Relaxed crystal structures

CuTiPS5 (P-1), relaxed in r2SCAN:
{"group": "P-1", "cell": {"a": 6.999, "b": 7.136, "c": 14.84, "alpha": 77.94, "beta": 89.98, "gamma": 77.18}, "sites": [["Cu", "2i", 0.0338, 0.3511, 0.3677], ["Cu", "2i", 0.4489, 0.725, 0.8578], ["Ti", "2i", 0.2264, 0.4996, 0.5], ["Ti", "2i", 0.2716, 0.5008, 0], ["P", "2i", 0.0616, 0.2282, 0.153], ["P", "2i", 0.4671, 0.6436, 0.6451], ["S", "2i", 0.0074, 0.4669, 0.8858], ["S", "2i", 0.057, 0.2468, 0.5242], ["S", "2i", 0.089, 0.1054, 0.2857], ["S", "2i", 0.1539, 0.8474, 0.9215], ["S", "2i", 0.257, 0.5505, 0.3319], ["S", "2i", 0.2796, 0.4485, 0.6682], ["S", "2i", 0.3113, 0.1542, 0.0779], ["S", "2i", 0.4173, 0.8665, 0.7068], ["S", "2i", 0.4434, 0.7468, 0.5039], ["S", "2i", 0.4764, 0.6054, 0.0943]]}

NaInP2Se6 (Fdd2), relaxed in r2SCAN:
{"group": "Fdd2", "cell": {"a": 8.602, "b": 11.753, "c": 22.898}, "sites": [["Na", "8a", 0, 0, 0], ["In", "8a", 0, 0, 0.3285], ["P", "16b", 0.1063, 0.444, 0.6716], ["Se", "16b", -0.0023, 0.2656, 0.8448], ["Se", "16b", 0.0126, 0.2396, 0.5011], ["Se", "16b", 0.0215, 0.2695, 0.6662]]}

CuInP2S6 (Cc), relaxed in r2SCAN:
{"group": "Cc", "cell": {"a": 6.123, "b": 10.607, "c": 13.73, "beta": 98.37}, "sites": [["Cu", "4a", 0, 0.0849, 0], ["In", "4a", 0.0383, 0.2485, 0.6267], ["P", "4a", 0.0088, 0.418, 0.0306], ["P", "4a", 0.0597, 0.4176, 0.1952], ["S", "4a", 0.1346, 0.4151, 0.4869], ["S", "4a", 0.1747, 0.0958, 0.4856], ["S", "4a", 0.1754, 0.2654, 0.9857], ["S", "4a", 0.3905, 0.4227, 0.2356], ["S", "4a", 0.4037, 0.0737, 0.2332], ["S", "4a", 0.4219, 0.2443, 0.7336]]}

NaInP2Se6 (P-31c), relaxed in r2SCAN:
{"group": "P-31c", "cell": {"a": 6.617, "c": 14.053}, "sites": [["Na", "2d", "2/3", "1/3", 0.25], ["In", "2a", 0, 0, 0.25], ["P", "4f", "1/3", "2/3", 0.1695], ["Se", "12i", 0.3072, 0.3376, 0.123]]}

NaAlP2S6 (P-31c), relaxed in r2SCAN:
{"group": "P-31c", "cell": {"a": 6.102, "c": 13.588}, "sites": [["Na", "2d", "2/3", "1/3", 0.25], ["Al", "2a", 0, 0, 0.25], ["P", "4f", "1/3", "2/3", 0.1694], ["S", "12i", 0.2851, 0.3223, 0.1304]]}
